Crystal record: PbGeTeS6 (P312)

This crystal was derived from PbGeTeO6 (P312; itself a constructed crystal) by replacing O by S.

Method
r2SCAN: meta-GGA DFT (our DFT code), gave the structure
HSE06: hybrid DFT (VASP), at the r2SCAN geometry
PBEsol: plane-wave DFT (our DFT code), relaxed for itself

Computing times, on virtual CPUs of a shared AMD EPYC server
Method | k-points | One run
r2SCAN (our DFT code) | 6×6×5 | 50 s on 1 CPU
PBEsol (our DFT code) | 6×6×5 | 40 s on 1 CPU
TPSS (VASP) | 6×6×5 | not given
TASK (GPAW) | 6×6×5 | not given
MN15 (VASP) | 3×3×3 | not given
HSE06 (VASP) | 3×3×3 | not given
One run is the wall time to compute the 9-atom cell from scratch, at fixed geometry with those k-points, plus any analysis of its bands, orbitals and charges, which differs between methods.

Spin-orbit coupling is left out of the properties listed below, though the crystal holds Pb and Te. The formation energy's elemental references include the S8 molecule.

Structure
The crystal is trigonal (P312). Its primitive cell in fractional coordinates:
a, b, c = 6.294, 6.294, 6.417 Å; α, β, γ = 90°, 90°, 120°
S 0.0131 0.3861 0.7252
S 0.6139 0.6269 0.7252
S 0.3731 0.9869 0.7252
S 0.6139 0.9869 0.2748
S 0.3731 0.3861 0.2748
S 0.0131 0.6269 0.2748
Ge 0.3333 0.6667 0.5
Te 0.6667 0.3333 0.5
Pb 0 0 0

Properties
Property | Method and value
Band gap (eV) | r2SCAN gives 0.32, HSE06 gives 0.73, PBEsol gives 0.00
Formation energy (eV/atom) | r2SCAN gives −0.060, PBEsol gives −0.028
Volume per atom (Å³) | r2SCAN gives 24.46, PBEsol gives 23.85
Bulk modulus (GPa) | PBEsol gives 50
Harmonic-mean hole mass (m_e) | r2SCAN gives 0.49
Shear modulus (GPa) | PBEsol gives 18

In r2SCAN the gap is indirect; the valence edge is mainly S p; the conduction edge is mainly S p and Te s. MN15 typically makes a semiconductor's gap 1.1 eV too wide. The hybrid MN15 in the program VASP disagrees on the band gap, giving 2.21 eV.

Stability
At 0 K, r2SCAN finds a vibration that is very soft or unstable, though PBEsol finds no imaginary vibration at the zone centre.